Relaxed structures: amorphous Sn47Zn33W20 oxide

A learned potential made each cell by melting and quenching, and DFT then relaxed it at 0 K.

A cell of the glass, with its volume free (O64Sn16W7Zn11), relaxed in r2SCAN+rVV10:
98
Lattice="10.9169 0 0 0 10.9169 0 0 0 10.9169" pbc="T T T"
O 9.604 1.186 0.001
O 9.506 4.054 0.285
Sn 8.174 5.799 0.432
O 2.323 2.984 0.458
O 0.951 6.872 0.565
O 4.297 6.891 0.559
Zn 0.434 0.749 0.806
O 4.937 4.161 0.795
O 10.23 9.887 0.935
O 2.016 10.497 0.86
O 4.561 0.928 1.11
W 8.588 10.64 1.191
Zn 3.965 2.702 1.608
W 3.822 10.319 1.615
O 6.71 6.671 1.706
O 0.362 2.109 2.235
O 8.962 5.426 2.244
Sn 5.013 5.738 2.188
O 8.054 9.245 2.208
O 5.211 9.319 2.19
Sn 10.151 3.772 2.257
W 1.411 6.92 2.272
O 2.643 8.28 2.313
O 8.46 1.042 2.42
O 3.063 5.607 2.514
O 0.749 4.99 2.782
O 0.013 7.755 2.991
O 3.148 0.074 3.173
Zn 1.831 1.535 3.338
Sn 6.71 8.237 3.255
O 3.247 2.966 3.438
O 5.877 4.427 3.471
O 5.852 1.578 3.651
O 8.886 3.382 3.821
Zn 7.765 5.094 3.761
O 5.098 7.09 3.845
Sn 7.787 1.749 4.199
Sn 2.281 4.696 4.2
Zn 3.378 7.938 4.157
O 1.839 6.679 4.472
O 7.698 6.908 4.464
O 6.533 9.841 4.52
Zn 4.813 10.892 4.55
Sn 4.988 3.078 4.751
Zn 0.106 7.778 4.947
O 1.101 0.875 4.965
O 3.726 9.439 5.268
O 0.925 3.726 5.362
O 8.615 0.625 5.53
O 10.015 5.812 5.501
O 3.775 4.474 5.601
O 6.867 2.96 5.674
O 4.301 1.477 5.824
O 9.384 8.75 5.76
Zn 5.583 6.79 5.895
Sn 7.577 10.024 6.27
Sn 8.373 7.012 6.444
W 0.715 1.527 6.549
O 1.056 8.57 6.511
O 3.802 6.971 6.555
O 10.212 2.671 6.708
W 10.736 4.636 6.671
O 6.985 5.523 6.687
O 6.764 8.201 6.757
Sn 2.977 8.734 6.922
O 0.167 0.12 7.446
Zn 3.204 5.322 7.371
O 1.18 5.42 7.442
O 2.143 2.162 7.458
Sn 7.39 3.724 7.462
O 6.115 10.886 7.627
Sn 4.552 1.184 7.744
Sn 10.36 9.043 7.678
O 9.287 4.56 7.847
O 9.691 7.173 7.913
O 8.619 9.984 8.046
O 3.169 10.491 7.97
O 5.5 3.201 8.075
O 8.035 2.214 8.57
O 4.839 6.116 8.93
O 2.993 8.078 8.909
O 3.145 4.201 9.035
O 0.438 3.296 9.222
Zn 7.073 10.016 9.166
O 0.503 9.109 9.41
O 3.844 1.73 9.513
W 2.146 2.686 9.647
Sn 9.478 2.733 9.734
Sn 5.145 4.282 9.742
O 6.124 8.391 9.691
O 1.347 0.973 9.786
Sn 2.211 10.063 9.75
W 4.55 7.664 9.906
O 7.11 4.721 9.95
O 8.793 7.453 10.649
O 3.932 9.468 10.7
Zn 10.491 8.142 10.831
O 7.281 10.713 10.912

A cell of the glass, with its volume free (O64Sn16W7Zn11), relaxed in r2SCAN+rVV10:
98
Lattice="10.857 0 0 0 10.857 0 0 0 10.857" pbc="T T T"
O 7.562 1.421 0.104
O 7.432 3.898 0.088
W 8.969 2.748 0.188
Zn 7.749 5.809 0.387
O 1.584 0.138 0.541
O 10.045 1.307 0.483
Zn 5.884 2.724 0.646
O 1.673 3.681 0.63
O 4.704 5.978 0.599
O 1.376 6.284 0.931
O 6.515 9.278 0.9
O 9.871 3.917 1.254
O 5.46 0.986 1.6
O 0.674 8.875 1.712
Sn 7.264 0.185 1.754
Sn 10.852 0.053 1.86
O 3.185 2.117 1.955
O 9.005 10.108 1.977
O 7.006 6.296 2.19
O 5.715 3.903 2.298
W 5.088 5.56 2.276
W 0.72 7.194 2.33
O 9.805 6.945 2.426
O 8.061 1.964 2.601
O 0.584 1.871 2.706
Sn 1.908 3.595 2.654
O 3.386 5.038 2.948
Sn 4.099 0.632 2.997
O 4.033 9.52 3.027
O 0.698 5.111 3.303
O 8.579 4.358 3.459
O 6.773 10.207 3.607
Sn 8.396 6.312 3.683
O 4.982 6.856 3.652
O 1.767 7.485 3.778
Zn 5.597 8.655 3.871
O 10.701 10.505 3.934
Zn 8.791 10.012 4.084
W 8.322 2.754 4.249
O 2.496 0.337 4.331
Zn 2.615 9.201 4.377
O 4.925 1.427 4.644
O 8.671 8.107 4.609
Sn 0.707 1.312 4.656
O 1.883 3.123 4.665
Zn 3.341 6.286 4.832
O 8.135 0.966 5.05
O 10.051 2.82 4.961
O 7.141 6.026 5.22
Sn 0.479 4.631 5.274
O 9.858 6.023 5.301
O 7.127 3.369 5.445
Sn 6.278 0.332 5.607
O 4.552 4.805 5.692
O 3.406 8.061 5.735
Zn 3.246 1.432 5.943
O 6.082 9.223 5.924
O 1.992 5.638 6.323
W 9.567 7.8 6.321
W 6.047 5.343 6.455
O 1.184 1.036 6.554
O 0.477 7.879 6.644
O 9.156 9.528 6.629
O 0.574 3.657 7.04
O 4.254 10.828 6.976
Sn 4.514 8.814 7.171
O 6.381 1.383 7.34
O 5.547 6.852 7.267
O 3.731 2.686 7.377
Zn 7.673 2.796 7.477
O 9.088 1.589 7.678
O 8.866 7.029 7.735
Sn 2.438 4.142 7.876
O 6.674 4.369 7.852
Sn 0.136 1.955 8.042
Sn 1.739 7.056 8.044
O 2.68 8.805 8.193
Zn 9.055 10.617 8.247
Sn 4.755 1.229 8.541
O 3.415 5.813 8.563
O 0.069 0.106 8.905
O 0.94 5.404 8.894
O 4.993 8.449 9.133
O 1.67 2.672 9.171
O 6.037 10.655 9.428
O 3.168 0.366 9.53
O 9.862 3.316 9.533
Zn 4.974 6.437 9.52
Zn 9.597 7.698 9.545
O 0.641 8.159 9.529
O 8.378 9.259 9.467
Sn 1.616 9.931 9.554
W 6.608 9.016 10
O 4.484 2.525 10.132
O 6.804 7.119 10.082
O 9.533 6.155 10.597
Sn 0.218 4.91 10.682
Sn 2.62 1.915 10.826

A cell of the glass, with its volume free (O65Sn16W7Zn12), relaxed in r2SCAN+rVV10:
100
Lattice="10.9839 0 0 0 10.9839 0 0 0 10.9839" pbc="T T T"
O 4.176 6.463 0.007
O 4.959 3.686 0.085
O 5.585 9.751 0.155
Sn 6.459 2.322 0.447
O 7.793 8.064 0.367
O 10.686 10.676 0.578
O 1.325 5.539 0.736
Sn 9.11 9.471 0.746
O 6.61 5.858 0.883
W 3.054 2.108 1.032
O 10.615 2.773 0.957
O 4.707 1.219 1.074
O 1.635 8.068 1.058
O 7.885 1.041 1.151
Zn 4.923 5.281 1.525
O 9.995 7.79 1.612
Sn 1.445 10.065 1.573
Sn 8.254 6.567 1.672
O 9.691 5.245 1.805
O 1.895 1.061 1.889
O 2.905 3.573 1.968
W 5.169 10.005 1.952
O 6.771 3.14 2.313
O 3.425 9.894 2.332
Sn 0.577 6.586 2.386
O 5.841 8.442 2.539
O 8.682 9.963 2.635
Sn 10.161 3.566 2.796
O 6.046 0.054 3.042
Zn 8.001 0.806 3.15
O 4.753 4.578 3.224
O 9.785 1.718 3.344
O 0.761 4.693 3.288
O 0.629 9.665 3.285
O 7.964 6.808 3.645
Zn 2.671 4.574 3.711
O 2.465 6.663 3.725
O 4.508 2.01 3.948
W 5.792 3.212 3.881
Sn 9.84 9.059 4.005
O 10.675 7.231 4.144
O 5.029 6.697 4.35
O 9.214 4.22 4.514
Sn 6.567 7.927 4.544
O 7.233 1.864 4.628
Zn 10.759 1.099 4.829
O 1.598 0.85 5.006
Zn 9.382 6.058 4.967
O 7.988 9.216 5.038
W 3.48 7.348 5.124
Zn 3.034 1.91 5.368
O 3.115 3.834 5.388
O 6.398 4.098 5.367
O 4.917 8.86 5.367
O 10.309 10.173 5.632
O 2.396 8.66 5.684
Zn 1.342 10.175 5.826
Sn 8.224 3.119 5.87
Zn 5.139 10.401 6.341
O 9.653 1.727 6.388
O 4.401 1.136 6.54
O 6.911 7 6.466
O 3.455 6.287 6.556
Zn 8.589 10.347 6.604
O 9.474 6.721 6.831
O 0.865 5.498 6.887
Sn 2.649 4.442 7.189
O 1.61 2.758 7.419
O 9.41 4.194 7.364
O 6.818 10.95 7.409
O 7.286 2.901 7.651
Sn 5.603 1.966 7.802
Sn 10.711 2.653 7.865
O 1.666 10.499 7.859
O 8.488 8.813 7.959
O 4.414 3.6 8.082
W 10.57 5.861 8.098
W 7.634 7.269 8.067
O 4.501 10.343 8.531
O 6.404 5.665 8.868
Zn 7.913 4.271 8.995
O 6.288 8.262 9.035
O 2.762 5.331 9.095
O 8.79 6.17 9.119
W 2.823 9.988 9.063
O 10.948 4.345 9.206
O 0.412 7.012 9.227
O 2.827 8.212 9.167
O 10.462 1.366 9.264
Sn 6.582 10.295 9.351
Sn 4.695 4.973 9.55
O 5.965 1.274 9.672
O 8.421 10.542 10.118
O 2.316 2.573 10.469
O 8.091 3.047 10.46
Sn 2.13 6.825 10.457
O 2.453 10.589 10.709
Sn 9.465 1.464 10.92
Zn 0.797 3.877 10.888
Zn 5.941 7.525 10.897

A cell of the glass, with its volume free (O64Sn16W7Zn11), relaxed in r2SCAN+rVV10:
98
Lattice="10.8155 0 0 0 10.8155 0 0 0 10.8155" pbc="T T T"
O 3.768 8.162 0.2
O 9.993 0.298 0.405
O 9.475 4.296 0.525
O 8.43 7.301 0.73
O 2.805 1.964 0.83
O 1.839 9.951 1.082
O 3.094 4.692 1.255
O 6.874 5.167 1.518
W 9.976 7.741 1.456
O 5.546 2.415 1.57
O 4.522 10.681 1.601
W 6.264 0.779 1.731
O 8.065 1.839 1.749
O 6.22 8.274 1.714
Zn 5.143 4.318 1.802
Zn 8.183 3.726 1.876
O 0.142 6.28 1.974
Sn 4.301 8.484 2.086
Sn 2.575 0.509 2.201
O 7.758 10.362 2.22
Sn 9.574 0.471 2.326
O 4.68 6.384 2.508
O 10.031 9.206 2.492
O 0.667 1.285 2.653
O 2.403 7.659 2.741
Sn 6.792 6.786 2.925
Sn 2.976 5.669 3.312
O 8.798 6.893 3.344
O 9.25 3.904 3.503
O 5.99 0.453 3.637
O 4.347 4.076 3.716
Sn 10.308 5.567 3.795
O 3.687 9.503 3.834
O 2.878 1.272 4.049
Zn 7.396 9.818 4.009
O 6.921 2.906 4.06
O 1.368 4.775 4.131
O 1.153 9.94 4.195
O 9.51 0.864 4.281
O 6.257 8.202 4.301
W 2.004 8.367 4.543
O 6.453 5.539 4.564
O 0.444 7.406 4.616
Sn 0.831 1.105 4.72
Sn 4.508 0.309 4.995
W 5.716 3.923 4.976
O 3.209 6.797 4.965
Sn 8.765 2.632 5.058
O 0.007 2.827 5.405
O 5.05 2.198 5.634
O 8.341 9.356 5.593
O 9.878 5.425 5.825
Zn 9.506 7.634 5.802
O 2.494 8.826 6.24
O 7.434 3.723 6.34
Sn 6.406 8.253 6.264
O 5.726 10.143 6.268
Sn 0.788 4.411 6.438
O 0.635 0.345 6.59
O 4.741 4.46 6.585
O 3.435 0.709 6.714
O 8.582 1.392 6.661
Zn 3.554 6.179 6.847
O 7.878 7.147 6.879
O 2.124 3.014 7.041
Zn 8.071 5.35 7.03
O 1.617 6.015 7.141
Sn 9.356 10.332 7.06
O 10.344 8.591 7.248
O 4.939 7.479 7.327
Sn 4.037 2.646 7.418
Sn 2.426 10.184 7.717
Zn 7.372 2.447 7.855
O 10.453 3.536 8
Zn 0.605 1.809 8.052
Zn 0.638 7.328 8.249
Zn 5.786 10.741 8.204
O 5.607 1.856 8.345
O 7.708 10.302 8.43
O 4.245 9.62 8.701
O 10.191 0.194 8.826
O 3.397 6.394 9.034
O 1.684 8.836 8.976
O 8.055 5.062 9.063
O 1.899 0.748 9.166
O 10.551 5.907 9.328
O 3.654 3.495 9.381
W 4.398 7.808 9.351
O 8.505 2.534 9.477
W 9.696 4.373 9.583
O 6.04 7.297 9.763
Sn 8.473 0.615 9.928
Sn 0.783 10.17 10.244
O 0.896 3.583 10.289
Zn 7.251 6.11 10.576
O 6.664 0.315 10.794
W 2.575 3.491 10.789
O 10.724 8.374 10.78
